Relaxed point defects in CuAlS2 (I-42d)

Each is one defect in a periodic cell, named by the atoms that it adds and removes. Nearby atoms may have rearranged, and its site needn't be the most stable one. Unless it was free, the lattice is the bulk crystal's, which may come from another functional.

One S vacancy (Al12Cu12S23, charge +2), loosely relaxed in r2SCAN+rVV10:
47
Lattice="2.6379 -7.9136 -5.2257 2.6379 7.9136 -5.2257 7.9136 -2.6379 5.2257" pbc="T T T"
Cu 5.244 -2.882 -7.788
Cu 4.892 2.949 -7.477
Al 8.411 -0.628 -7.332
S 6.495 -1.384 -6.561
S 3.963 1.191 -6.568
S 3.785 -3.987 -6.45
Al 5.745 -4.665 -5.756
Cu 7.886 -2.678 -5.259
Cu 2.69 2.633 -5.317
Al 5.249 5.26 -5.262
Al 5.29 -0.006 -5.207
S 9.291 -1.359 -3.953
S 6.647 1.27 -3.971
S 11.853 -4.062 -3.86
S 3.985 -1.278 -3.899
S 4.015 3.909 -3.947
S 6.571 -3.992 -3.833
Al 5.368 2.58 -2.707
Cu 7.937 -5.366 -2.59
Al 10.521 -2.709 -2.625
Al 5.253 -2.604 -2.612
Cu 7.964 -0.047 -2.626
Cu 2.616 0.054 -2.634
S 3.977 1.4 -1.372
S 9.218 -9.144 -1.284
S 6.593 -6.666 -1.266
S 3.977 -3.938 -1.306
S 9.164 -3.93 -1.314
S 1.331 -1.291 -1.304
S 6.585 -1.324 -1.331
S 9.247 1.351 -1.345
S 6.61 3.898 -1.332
Cu 10.174 4.971 -0.276
Cu 5.315 0.074 -0.066
Cu 5.31 -5.239 0.025
Cu 10.51 -5.135 0.041
Al 7.884 -2.606 -0.012
Al 7.929 2.591 -0.009
Al 7.959 -7.856 0.092
S 3.903 -1.241 1.167
S 9.205 -6.49 1.334
S 6.57 -3.867 1.331
S 9.222 -1.293 1.254
S 6.621 1.305 1.293
Al 7.876 -5.188 2.618
Cu 5.166 -2.485 2.634
Al 7.917 -0.031 2.556

One S vacancy (Al12Cu12S23, charge -2), loosely relaxed in r2SCAN+rVV10:
47
Lattice="2.6379 -7.9136 -5.2257 2.6379 7.9136 -5.2257 7.9136 -2.6379 5.2257" pbc="T T T"
Cu 5.373 0.276 -10.011
Cu 5.294 1.985 -8.315
Cu 5.268 -2.679 -7.687
S 6.636 -1.151 -6.664
S 3.938 1.288 -6.488
S 4.077 -4.158 -6.37
Cu 7.911 -2.484 -5.331
Al 5.318 -0.036 -5.27
Cu 2.697 -2.719 -5.214
Cu 2.625 2.654 -5.196
Al 5.458 -5.541 -4.898
S 6.59 1.325 -3.953
S 11.806 -4.055 -3.875
S 6.694 -3.831 -3.938
S 4.02 -1.32 -3.914
S 9.304 -1.309 -3.932
S 4 3.974 -3.928
Al 4.773 -7.424 -3.216
Al 5.311 -2.665 -2.624
Al 10.594 -2.637 -2.624
Cu 2.645 -0.03 -2.575
Cu 7.917 -0.015 -2.627
Al 5.3 2.642 -2.65
Cu 7.889 -5.255 -2.55
S 6.492 -6.653 -1.415
S 3.899 -3.972 -1.435
S 4.047 1.336 -1.359
S 9.288 -3.932 -1.273
S 6.615 -1.373 -1.286
S 9.218 1.361 -1.307
S 6.608 3.933 -1.321
S 9.245 -9.214 -1.246
S 1.244 -1.288 -1.23
Al 7.846 -7.84 -0.076
Cu 5.292 -5.243 -0.073
Al 2.654 -2.637 -0.054
Al 7.941 -2.651 0.011
Cu 5.271 -0.046 0.032
Al 7.866 2.611 0.025
S 9.198 -6.641 1.336
S 6.61 -3.935 1.309
S 9.202 -1.324 1.337
S 3.763 -1.237 1.276
S 6.633 1.275 1.365
Al 7.923 -5.253 2.624
Cu 5.214 -2.507 2.566
Al 7.961 -0.003 2.714

One S vacancy (Al12Cu12S23, charge +1, atomic moments summing to 0.5 μB), loosely relaxed in r2SCAN+rVV10:
47
Lattice="2.6379 -7.9136 -5.2257 2.6379 7.9136 -5.2257 7.9136 -2.6379 5.2257" pbc="T T T"
Cu 5.254 -2.855 -7.795
Cu 4.867 2.968 -7.463
Al 8.53 -0.76 -7.207
S 6.464 -1.329 -6.571
S 3.953 1.195 -6.559
S 3.795 -3.986 -6.445
Al 5.862 -4.539 -5.86
Cu 7.856 -2.687 -5.274
Cu 2.688 2.646 -5.317
Al 5.283 -0.005 -5.203
Al 10.543 0.035 -5.192
S 6.628 1.291 -3.967
S 4.018 3.922 -3.959
S 11.833 -4.057 -3.865
S 9.27 -1.365 -3.938
S 3.984 -1.282 -3.886
S 6.564 -4.011 -3.82
Al 5.339 2.582 -2.682
Cu 7.944 -5.356 -2.584
Al 10.512 -2.697 -2.621
Al 5.263 -2.622 -2.617
Cu 7.947 -0.036 -2.631
Cu 2.618 0.059 -2.622
S 9.252 -9.148 -1.286
S 6.571 -6.638 -1.293
S 3.969 -3.937 -1.309
S 9.184 -3.935 -1.3
S 1.315 -1.306 -1.319
S 6.594 -1.334 -1.333
S 3.973 1.391 -1.348
S 9.239 1.352 -1.345
S 6.621 3.878 -1.33
Cu 10.176 4.962 -0.274
Cu 5.316 0.052 -0.07
Cu 5.312 -5.237 0.015
Al 2.625 -2.635 -0.038
Al 7.891 -2.612 -0.011
Al 7.916 2.583 -0.005
Cu 10.511 -5.165 0.059
S 3.887 -1.218 1.154
S 9.173 -6.53 1.311
S 6.573 -3.868 1.33
S 9.224 -1.292 1.255
S 6.621 1.294 1.298
Al 7.872 -5.207 2.601
Cu 5.168 -2.476 2.635
Al 7.936 -0.017 2.572

One S vacancy (Al12Cu12S23, charge -1, atomic moments summing to 0.5 μB), loosely relaxed in r2SCAN+rVV10:
47
Lattice="2.6379 -7.9136 -5.2257 2.6379 7.9136 -5.2257 7.9136 -2.6379 5.2257" pbc="T T T"
Cu 5.255 -2.66 -7.75
S 6.619 -1.202 -6.611
S 4.023 1.312 -6.607
S 4.014 -4.091 -6.424
Cu 7.89 -2.577 -5.279
Al 5.288 -0.013 -5.261
Cu 2.681 2.621 -5.26
Cu 2.641 -2.674 -5.223
Al 5.193 -5.497 -4.934
Cu 2.945 -7.603 -4.816
S 11.855 -3.973 -3.913
S 6.573 -3.908 -3.947
S 3.988 -1.306 -3.926
S 9.268 -1.313 -3.938
S 6.535 1.329 -3.915
S 3.984 3.959 -3.919
Cu 2.963 -5.812 -3.098
Al 4.899 -7.611 -2.995
Cu 7.866 -5.262 -2.592
Al 5.28 -2.647 -2.626
Al 10.573 -2.632 -2.634
Cu 2.638 -0.003 -2.588
Cu 7.908 0.003 -2.621
Al 5.237 2.63 -2.584
S 6.497 -6.66 -1.403
S 3.901 -3.985 -1.422
S 9.254 -3.917 -1.309
S 6.584 -1.355 -1.297
S 3.936 1.355 -1.269
S 9.238 1.36 -1.314
S 6.598 3.924 -1.31
S 9.292 -9.22 -1.232
S 1.277 -1.286 -1.222
Al 7.86 -7.876 -0.067
Cu 5.262 -5.273 -0.043
Al 2.649 -2.657 -0.031
Al 7.919 -2.638 -0.006
Cu 5.255 -0.016 0.028
Al 7.91 2.635 0.013
S 9.218 -6.658 1.325
S 6.624 -3.954 1.303
S 3.805 -1.262 1.306
S 9.208 -1.313 1.298
S 6.638 1.308 1.338
Al 7.946 -5.259 2.626
Cu 5.26 -2.554 2.607
Al 7.944 0.003 2.66

One S vacancy (Al12Cu12S23, charge -3, atomic moments summing to 0.4 μB), loosely relaxed in r2SCAN+rVV10:
47
Lattice="2.6379 -7.9136 -5.2257 2.6379 7.9136 -5.2257 7.9136 -2.6379 5.2257" pbc="T T T"
Cu 5.319 2.015 -8.253
Cu 5.251 -2.676 -7.705
S 6.624 -1.17 -6.658
S 3.905 1.278 -6.464
S 4.042 -4.147 -6.399
Cu 7.879 -2.518 -5.306
Al 5.32 -0.035 -5.281
Cu 2.678 -2.708 -5.212
Cu 2.622 2.68 -5.187
Al 5.305 -5.632 -4.917
Cu 2.813 -7.572 -4.839
S 6.634 -3.887 -3.965
S 6.602 1.323 -3.964
S 11.815 -4.04 -3.904
S 4.028 -1.325 -3.917
S 9.309 -1.327 -3.938
S 4.015 3.992 -3.929
Al 4.656 -7.348 -3.201
Al 5.305 2.639 -2.661
Cu 7.858 -5.266 -2.57
Al 5.31 -2.689 -2.627
Al 10.605 -2.644 -2.631
Cu 2.657 -0.026 -2.578
Cu 7.929 -0.02 -2.635
S 6.547 -6.677 -1.363
S 3.924 -3.918 -1.352
S 4.046 1.353 -1.377
S 9.257 -9.234 -1.262
S 9.276 -3.936 -1.293
S 6.616 -1.374 -1.298
S 9.223 1.367 -1.315
S 6.609 3.931 -1.326
S 1.259 -1.296 -1.244
Al 7.897 -7.851 -0.053
Cu 5.334 -5.253 -0.07
Al 7.942 -2.651 0.002
Al 2.687 -2.571 -0.014
Cu 5.234 -0.053 0.017
Al 7.868 2.615 0.022
S 6.646 -3.945 1.316
S 9.2 -1.32 1.329
S 3.773 -1.202 1.339
S 6.623 1.274 1.342
S 9.248 -6.668 1.371
Cu 5.228 -2.526 2.548
Al 7.974 -5.27 2.623
Al 7.939 -0.007 2.695

One Al vacancy (Al11Cu12S24, charge -3), relaxed in r2SCAN+rVV10:
47
Lattice="2.6379 -7.9136 -5.2257 2.6379 7.9136 -5.2257 7.9136 -2.6379 5.2257" pbc="T T T"
Cu 5.261 0.007 -10.42
Cu 5.357 -2.599 -7.831
Al 7.847 -0.087 -7.796
Cu 5.215 2.602 -7.816
S 3.958 -3.982 -6.544
S 6.546 -1.225 -6.516
S 3.999 1.241 -6.504
Cu 7.852 -2.582 -5.3
Cu 2.68 2.573 -5.28
Al 5.296 -5.263 -5.238
Cu 2.686 -2.592 -5.154
Al 10.496 0.006 -5.22
Al 5.286 5.225 -5.231
Cu 7.871 2.591 -5.135
S 4.036 -1.273 -3.95
S 4.016 -6.585 -3.935
S 11.81 -3.95 -3.9
S 6.55 -3.942 -3.918
S 9.24 -1.332 -3.934
S 6.521 1.255 -3.948
S 4.002 3.93 -3.924
Al 5.179 -2.584 -2.674
Al 5.372 2.573 -2.692
Cu 7.907 -5.262 -2.614
Al 10.603 -2.529 -2.557
Cu 2.678 -0.078 -2.621
Cu 7.89 0.055 -2.633
Al 10.554 2.623 -2.608
Cu 7.902 5.267 -2.622
S 9.219 -9.183 -1.306
S 6.583 -6.635 -1.333
S 3.976 -3.95 -1.307
S 9.25 -3.917 -1.323
S 1.305 -1.371 -1.28
S 6.604 -1.384 -1.315
S 3.966 1.376 -1.324
S 9.243 1.361 -1.281
S 6.581 3.926 -1.295
Al 7.936 -2.643 -0.018
Cu 5.288 0.002 -0.035
Al 7.922 2.67 -0.011
S 9.176 -6.592 1.281
S 6.652 -3.956 1.304
S 3.926 -1.318 1.273
S 9.198 -1.328 1.323
S 6.641 1.321 1.296
Al 7.926 0.003 2.614

One Al vacancy (Al11Cu12S24, charge -2, atomic moments summing to 0.8 μB), relaxed in r2SCAN+rVV10:
47
Lattice="2.6379 -7.9136 -5.2257 2.6379 7.9136 -5.2257 7.9136 -2.6379 5.2257" pbc="T T T"
Cu 5.268 0.007 -10.422
Cu 5.354 -2.618 -7.835
Al 7.856 -0.076 -7.8
Cu 5.215 2.616 -7.819
S 3.955 -3.986 -6.536
S 6.541 -1.245 -6.532
S 4.003 1.259 -6.515
Cu 7.852 -2.575 -5.302
Cu 2.683 2.577 -5.284
Al 5.298 -5.265 -5.234
Al 10.51 0 -5.227
Al 5.292 5.24 -5.23
Cu 2.686 -2.596 -5.145
Cu 7.852 2.586 -5.141
S 4.028 -1.27 -3.951
S 6.503 1.257 -3.956
S 4.014 -6.583 -3.928
S 11.821 -3.956 -3.905
S 6.554 -3.939 -3.914
S 9.245 -1.33 -3.925
S 4.008 3.93 -3.926
Al 5.193 -2.576 -2.674
Cu 7.883 0.068 -2.652
Al 5.365 2.575 -2.672
Cu 7.903 -5.262 -2.61
Al 10.602 -2.56 -2.56
Cu 2.678 -0.075 -2.624
Al 10.559 2.63 -2.607
Cu 7.908 5.264 -2.628
S 9.222 -9.194 -1.307
S 6.581 -6.635 -1.323
S 3.978 -3.943 -1.308
S 9.25 -3.923 -1.315
S 1.311 -1.364 -1.282
S 6.608 -1.37 -1.319
S 3.962 1.37 -1.322
S 9.238 1.353 -1.288
S 6.586 3.935 -1.293
Al 7.931 -2.642 -0.017
Cu 5.284 -0.002 -0.032
Al 7.913 2.662 0.001
S 9.184 -6.595 1.287
S 6.647 -3.965 1.298
S 3.928 -1.316 1.282
S 9.197 -1.325 1.322
S 6.632 1.318 1.3
Al 7.919 0.003 2.617

One interstitial S atom (Al12Cu12S25, charge -2), loosely relaxed in r2SCAN+rVV10:
49
Lattice="2.6379 -7.9136 -5.2257 2.6379 7.9136 -5.2257 7.9136 -2.6379 5.2257" pbc="T T T"
Cu 5.24 -0.064 -10.347
Cu 5.278 -2.688 -7.808
Al 7.897 0.008 -7.837
S 3.999 1.261 -6.668
S 3.918 -4.073 -6.576
S 6.61 -1.312 -6.533
Cu 2.948 2.985 -5.659
Cu 7.992 -2.693 -5.256
Al 5.265 0.012 -5.288
Cu 7.753 2.627 -5.303
Al 5.232 -5.253 -5.211
Al 5.413 5.18 -5.059
S 3.966 -1.316 -4.026
S 9.276 -1.278 -3.951
S 6.504 1.319 -3.962
S 3.964 -6.559 -3.884
S 11.784 -4.098 -3.92
S 6.51 -3.891 -3.941
S 4.053 3.896 -3.847
S 9.061 -6.51 -3.665
Cu 2.505 -5.113 -2.734
Al 10.536 -2.678 -2.701
Al 5.235 -2.56 -2.657
Cu 8.04 0.195 -2.667
Cu 7.769 -5.113 -2.502
Al 5.323 2.604 -2.534
Cu 7.949 5.173 -2.497
Cu 2.951 -0.226 -2.322
S 9.458 1.759 -1.72
S 6.52 -1.171 -1.454
S 3.909 -3.885 -1.407
S 6.515 -6.613 -1.276
S 9.145 -3.729 -1.31
S 9.199 -9.192 -1.19
S 3.994 1.382 -1.199
S 6.686 3.749 -1.191
S 1.464 -1.429 -0.971
Cu 10.537 -5.207 -0.198
Al 7.92 -7.798 0.034
Al 7.89 -2.272 -0.007
Al 8.018 2.177 0.048
Cu 5.306 0.018 0.124
S 8.828 -0.018 0.472
S 6.383 -3.809 0.985
S 9.163 -6.34 1.221
S 3.986 -1.335 1.441
S 8.851 -2.409 2.005
Al 8.026 -4.592 2.386
Al 7.899 -0.176 2.519

One interstitial S atom (Al12Cu12S25, charge -1, atomic moments summing to 0.8 μB), loosely relaxed in r2SCAN+rVV10:
49
Lattice="2.6379 -7.9136 -5.2257 2.6379 7.9136 -5.2257 7.9136 -2.6379 5.2257" pbc="T T T"
Cu 5.239 -0.059 -10.349
Cu 5.276 -2.682 -7.815
Al 7.888 0.01 -7.828
S 3.926 -4.056 -6.572
S 3.99 1.254 -6.649
S 6.611 -1.324 -6.531
Cu 2.925 3.018 -5.687
Cu 7.993 -2.693 -5.25
Al 5.28 -0.001 -5.281
Cu 7.76 2.636 -5.306
Al 5.228 -5.25 -5.205
Al 5.424 5.198 -5.068
S 3.973 -1.314 -4.01
S 6.511 1.323 -3.96
S 3.952 -6.555 -3.877
S 11.788 -4.097 -3.927
S 6.521 -3.9 -3.942
S 9.275 -1.281 -3.945
S 4.054 3.912 -3.862
S 9.064 -6.538 -3.68
Cu 2.495 -5.128 -2.707
Al 10.536 -2.683 -2.707
Al 5.248 -2.577 -2.659
Cu 8.023 0.187 -2.671
Cu 7.777 -5.135 -2.507
Al 5.326 2.616 -2.542
Cu 7.946 5.193 -2.5
Cu 2.929 -0.214 -2.318
S 9.433 1.742 -1.717
S 3.911 -3.887 -1.4
S 6.526 -1.19 -1.446
S 6.516 -6.612 -1.276
S 9.161 -3.762 -1.315
S 9.199 -9.187 -1.189
S 3.994 1.392 -1.206
S 6.684 3.764 -1.2
S 1.451 -1.412 -0.991
Cu 10.547 -5.211 -0.174
Al 7.914 -7.802 0.036
Al 7.897 -2.323 -0.03
Al 7.991 2.21 0.048
Cu 5.295 0.009 0.101
S 8.839 -0.006 0.451
S 6.393 -3.824 1.016
S 9.168 -6.35 1.232
S 3.983 -1.323 1.439
S 8.857 -2.374 2.001
Al 8.041 -4.615 2.384
Al 7.913 -0.153 2.546

One interstitial Al atom (Al13Cu12S24, charge +3), loosely relaxed in r2SCAN+rVV10:
49
Lattice="2.6379 -7.9136 -5.2257 2.6379 7.9136 -5.2257 7.9136 -2.6379 5.2257" pbc="T T T"
Cu 5.278 -2.646 -7.826
Al 7.908 -0.01 -7.826
Cu 5.255 2.659 -7.823
S 3.867 -3.93 -6.571
S 6.612 -1.329 -6.54
S 3.972 1.284 -6.526
Al 5.297 -0.016 -5.268
Al 4.988 -5.25 -5.209
Cu 7.924 -2.631 -5.216
Al 10.534 0.015 -5.205
Cu 2.681 2.613 -5.213
Al 7.912 -5.258 -5.083
S 6.611 1.274 -3.959
S 3.923 -6.631 -3.874
S 6.45 -3.972 -3.928
S 11.891 -3.923 -3.879
S 4.012 -1.318 -3.937
S 9.259 -1.34 -3.924
S 3.966 3.993 -3.942
Al 5.288 2.624 -2.834
Cu 2.579 -0.097 -2.707
Cu 7.919 -5.274 -2.56
Al 10.557 -2.616 -2.595
Cu 7.938 -0.012 -2.628
Al 5.196 -2.522 -2.481
S 9.321 1.29 -1.369
S 9.181 -9.238 -1.277
S 6.593 -6.629 -1.316
S 3.958 -3.938 -1.3
S 9.217 -3.9 -1.309
S 1.318 -1.33 -1.305
S 6.628 -1.309 -1.287
S 3.939 1.464 -1.274
S 6.619 3.816 -1.288
Cu 5.293 -5.27 -0.008
Cu 10.503 -5.227 0.029
Al 2.633 -2.631 -0.032
Al 7.906 -2.642 0.028
Cu 5.271 -0.026 0.013
Al 8.212 2.617 -0.022
S 9.218 -6.603 1.291
S 6.618 -3.973 1.311
S 3.907 -1.312 1.298
S 9.211 -1.299 1.312
S 6.73 1.349 1.271
Cu 5.335 -2.555 2.503
Al 7.964 -5.271 2.58
Al 7.931 -0.123 2.71
Cu 7.913 -2.637 5.208

One interstitial Al atom (Al13Cu12S24, charge +2, atomic moments summing to 0.5 μB), loosely relaxed in r2SCAN+rVV10:
49
Lattice="2.6379 -7.9136 -5.2257 2.6379 7.9136 -5.2257 7.9136 -2.6379 5.2257" pbc="T T T"
Cu 5.264 -2.652 -7.816
Al 7.91 0 -7.821
Cu 5.26 2.662 -7.82
S 3.962 1.273 -6.552
S 3.892 -3.959 -6.546
S 6.604 -1.322 -6.544
Al 5.275 -0.019 -5.271
Al 5.05 -5.219 -5.163
Cu 7.918 -2.668 -5.245
Al 10.551 0.003 -5.218
Cu 2.669 2.616 -5.241
Cu 2.644 7.901 -5.217
Al 7.956 -5.222 -5.03
S 6.594 1.273 -3.971
S 3.936 -6.622 -3.875
S 6.382 -3.873 -3.869
S 11.875 -3.95 -3.892
S 3.964 -1.284 -3.939
S 9.255 -1.346 -3.948
S 3.949 3.985 -3.943
Al 5.291 2.636 -2.821
Cu 7.93 -5.289 -2.576
Al 10.543 -2.636 -2.623
Cu 2.614 -0.054 -2.636
Cu 7.926 -0.025 -2.637
Al 5.144 -2.501 -2.494
S 9.295 1.304 -1.371
S 6.664 3.854 -1.395
S 9.204 -9.254 -1.275
S 6.603 -6.63 -1.313
S 3.932 -3.922 -1.273
S 9.214 -3.908 -1.326
S 1.315 -1.335 -1.303
S 6.6 -1.303 -1.284
S 3.936 1.475 -1.295
Cu 5.291 -5.271 -0.012
Cu 10.508 -5.236 0.008
Al 2.619 -2.622 -0.003
Al 7.909 -2.638 0.004
Cu 5.277 0.049 0.017
Al 8.13 2.591 -0.003
S 9.217 -6.601 1.291
S 6.631 -3.966 1.294
S 9.259 -1.353 1.291
S 3.91 -1.285 1.292
S 6.812 1.219 1.334
Cu 5.321 -2.565 2.506
Al 7.954 -5.269 2.578
Al 8.003 -0.178 2.705

S in place of one Cu atom (Al12Cu11S25, charge +1), relaxed in r2SCAN+rVV10:
48
Lattice="2.6379 -7.9136 -5.2257 2.6379 7.9136 -5.2257 7.9136 -2.6379 5.2257" pbc="T T T"
Cu 5.239 -2.637 -7.883
Al 7.922 -0.086 -7.792
Cu 5.199 2.642 -7.775
S 6.563 -1.318 -6.555
S 3.933 -3.961 -6.538
S 3.917 1.247 -6.526
Al 5.342 -5.185 -5.311
Cu 7.914 -2.62 -5.233
Al 5.273 -0.01 -5.238
Cu 7.92 2.622 -5.164
Al 5.324 5.166 -5.182
Al 10.425 0.046 -5.14
S 4.023 -1.378 -3.974
S 4.042 -6.442 -3.869
S 6.598 -3.955 -3.922
S 11.754 -3.991 -3.894
S 9.208 -1.329 -3.876
S 6.553 1.289 -3.911
S 3.971 3.921 -3.912
Cu 2.739 -0.015 -2.728
Cu 7.908 -5.295 -2.615
Al 5.291 -2.657 -2.624
Al 10.507 -2.695 -2.606
Cu 7.889 0.002 -2.564
Al 5.275 2.612 -2.616
Al 10.518 2.611 -2.583
Cu 7.866 5.288 -2.58
S 9.071 -9.071 -1.352
S 1.55 -1.495 -1.434
S 6.543 -6.616 -1.32
S 3.992 -3.99 -1.314
S 9.182 -3.949 -1.279
S 6.567 -1.374 -1.288
S 3.948 1.334 -1.322
S 9.217 1.345 -1.272
S 6.565 3.905 -1.301
S 0.494 0.517 -0.33
Cu 10.507 -5.292 0.006
Al 7.892 -2.645 0.017
Cu 5.255 -0.007 -0.017
Cu 10.527 -0.029 0.012
Al 7.879 2.632 0.032
S 9.169 -6.606 1.318
S 3.919 -1.326 1.295
S 9.18 -1.34 1.333
S 6.584 1.292 1.294
S 6.614 -3.947 1.361
Al 7.918 0.034 2.593

S in place of one Al atom (Al11Cu12S25, charge +1), loosely relaxed in r2SCAN+rVV10:
48
Lattice="2.6379 -7.9136 -5.2257 2.6379 7.9136 -5.2257 7.9136 -2.6379 5.2257" pbc="T T T"
Cu 5.265 0.006 -10.429
Cu 5.313 -2.673 -7.855
S 6.675 -1.411 -6.621
S 3.9 1.403 -6.601
S 3.957 -3.99 -6.529
S 5.222 -0.047 -5.292
Al 5.275 -5.28 -5.228
Cu 2.648 -2.643 -5.192
Cu 7.935 -2.644 -5.249
Al 10.544 -0.008 -5.236
Cu 7.901 2.632 -5.184
S 3.987 -6.592 -3.916
S 6.566 -3.959 -3.924
S 11.846 -3.967 -3.908
S 9.253 -1.32 -3.922
S 6.637 1.362 -3.862
S 3.997 3.93 -3.949
S 3.886 -1.377 -3.831
Al 5.305 -7.905 -2.642
Cu 2.626 -5.257 -2.623
Cu 7.916 -5.267 -2.602
Al 5.3 -2.656 -2.593
Al 10.537 -2.651 -2.633
Cu 2.61 -0.019 -2.588
Cu 7.922 0.033 -2.62
Al 5.266 2.642 -2.595
Al 10.544 2.645 -2.611
S 9.235 -9.201 -1.299
S 6.589 -6.625 -1.303
S 3.961 -3.933 -1.303
S 9.246 -3.923 -1.299
S 1.297 -1.355 -1.283
S 6.607 -1.347 -1.31
S 3.953 1.342 -1.308
S 9.225 1.356 -1.3
S 6.615 3.922 -1.316
Al 2.647 -2.634 -0.004
Al 7.918 -2.635 -0.005
Cu 5.287 0.002 -0.001
Cu 10.525 -0.011 -0.017
Al 7.904 2.635 0.017
S 9.185 -6.594 1.302
S 6.628 -3.95 1.303
S 3.943 -1.326 1.297
S 9.193 -1.317 1.316
S 6.618 1.319 1.314
Cu 5.293 -2.628 2.615
Al 7.902 0.004 2.619

Cu in place of one S atom (Al12Cu13S23, charge -1), relaxed in r2SCAN+rVV10:
48
Lattice="2.6379 -7.9136 -5.2257 2.6379 7.9136 -5.2257 7.9136 -2.6379 5.2257" pbc="T T T"
Cu 5.331 -2.468 -7.923
Al 7.696 0.194 -7.58
Cu 5.974 1.987 -7.022
S 3.965 -3.856 -6.722
S 6.646 -1.436 -6.367
S 3.915 1.215 -6.418
Al 5.006 -5.476 -5.478
Al 5.274 -0.114 -5.189
Al 10.63 -0.07 -5.179
Cu 7.936 2.566 -5.24
Cu 2.63 2.679 -5.199
Cu 7.903 -2.85 -5.078
S 6.376 -4.178 -3.982
S 11.922 -3.819 -4.024
Cu 3.715 -6.647 -3.927
S 3.944 -1.393 -3.902
S 9.277 -1.391 -3.907
S 6.58 1.262 -3.919
S 4.022 3.983 -3.935
Cu 7.892 -5.29 -2.669
Al 5.272 -2.74 -2.667
Al 5.325 2.651 -2.656
Al 10.595 -2.692 -2.616
Cu 7.935 -0.06 -2.598
Cu 2.607 0.034 -2.631
S 9.178 -9.172 -1.475
S 1.324 -1.428 -1.376
S 4.022 1.355 -1.411
S 6.628 3.947 -1.35
S 9.228 -3.963 -1.33
S 6.562 -1.406 -1.342
S 9.245 1.342 -1.338
S 6.723 -6.658 -1.217
S 3.984 -3.86 -1.203
Cu 0.667 0.65 -0.853
Cu 10.519 -5.379 -0.011
Al 7.901 -2.666 -0.041
Cu 5.241 -0.021 -0.022
Al 7.99 2.713 -0.037
Al 2.654 -2.542 0.056
S 6.63 1.379 1.183
S 6.644 -3.979 1.302
S 9.154 -1.303 1.262
S 9.308 -6.752 1.373
S 3.777 -1.126 1.367
Al 7.962 -5.369 2.531
Cu 5.176 -2.581 2.463
Al 7.882 0.094 2.537

Cu in place of one S atom (Al12Cu13S23, charge -3), relaxed in r2SCAN+rVV10:
48
Lattice="2.6379 -7.9136 -5.2257 2.6379 7.9136 -5.2257 7.9136 -2.6379 5.2257" pbc="T T T"
Cu 5.359 -2.578 -7.82
Cu 5.77 2.081 -7.066
S 3.973 -3.971 -6.657
S 6.705 -1.32 -6.482
S 3.804 1.212 -6.279
Cu 2.698 -2.634 -5.297
Al 5.369 -0.04 -5.25
Al 5.101 -5.503 -5.242
Cu 8.007 -2.61 -5.109
Al 11.748 -0.646 -4.551
Cu 3.491 -6.54 -3.998
S 6.528 -3.994 -4.021
S 11.829 -4.031 -3.96
S 4.025 4.008 -3.978
S 4.036 -1.327 -3.935
S 9.522 -1.325 -3.924
S 6.632 1.306 -3.916
Al 5.304 -2.697 -2.68
Cu 8.031 -0.087 -2.682
Cu 2.636 0.004 -2.678
Al 5.31 2.659 -2.691
Cu 7.741 -5.308 -2.602
Al 10.602 -2.699 -2.568
Al 5.037 -7.354 -2.418
S 9.004 -9.113 -1.593
S 6.606 -1.356 -1.37
S 1.23 -1.268 -1.364
S 3.986 1.385 -1.449
S 9.224 1.388 -1.36
S 6.593 3.953 -1.361
S 9.199 -3.962 -1.337
S 3.934 -3.786 -1.258
S 6.729 -6.699 -1.17
Cu 10.236 5.271 -0.313
Cu 5.28 -5.318 -0.161
Cu 5.211 -0.013 -0.07
Al 7.888 -2.653 -0.045
Al 2.603 -2.46 -0.013
Al 7.871 2.636 -0.048
Cu 10.45 0.111 0.071
S 6.567 1.343 1.222
S 6.544 -3.9 1.263
S 9.134 -1.306 1.275
S 3.684 -1.049 1.286
S 9.308 -6.426 1.386
Cu 5.005 -2.533 2.375
Al 7.876 -5.222 2.527
Al 7.849 0.041 2.569

Cu in place of one S atom (Al12Cu13S23, charge -4, atomic moments summing to 0.4 μB), loosely relaxed in r2SCAN+rVV10:
48
Lattice="2.6379 -7.9136 -5.2257 2.6379 7.9136 -5.2257 7.9136 -2.6379 5.2257" pbc="T T T"
Cu 5.353 -2.553 -7.844
Cu 5.767 2.067 -7.074
S 3.962 -3.943 -6.684
S 6.724 -1.373 -6.462
S 3.772 1.235 -6.268
Cu 2.71 -2.597 -5.313
Al 5.408 0.003 -5.319
Al 4.997 -5.435 -5.135
Cu 8.059 -2.615 -5.079
Al 11.882 -0.619 -4.494
Cu 3.491 -6.6 -3.973
S 6.556 -3.975 -4.006
S 11.793 -4.039 -3.969
S 4.066 -1.29 -3.966
S 4.033 4.016 -3.975
S 9.556 -1.281 -3.933
S 6.623 1.321 -3.906
Al 5.29 -2.694 -2.698
Cu 8.038 -0.081 -2.687
Cu 2.662 0.012 -2.678
Al 5.277 2.642 -2.665
Cu 7.736 -5.326 -2.587
Al 10.606 -2.671 -2.587
Al 5.001 -7.452 -2.497
S 9.044 -9.125 -1.531
S 9.191 -3.938 -1.359
S 1.258 -1.291 -1.386
S 6.599 -1.35 -1.381
S 3.928 1.423 -1.399
S 9.217 1.397 -1.353
S 6.585 3.936 -1.356
S 3.918 -3.776 -1.277
S 6.672 -6.734 -1.219
Cu 10.291 5.211 -0.295
Cu 5.261 -5.33 -0.197
Al 7.879 -2.648 -0.054
Cu 5.187 -0.011 -0.097
Al 2.626 -2.454 -0.006
Al 7.843 2.619 -0.032
Cu 10.428 0.126 0.091
S 6.534 -3.906 1.24
S 6.547 1.314 1.23
S 9.232 -6.356 1.309
S 9.119 -1.313 1.284
S 3.771 -1.126 1.309
Cu 5.074 -2.583 2.423
Al 7.861 -5.204 2.529
Al 7.841 0.034 2.588
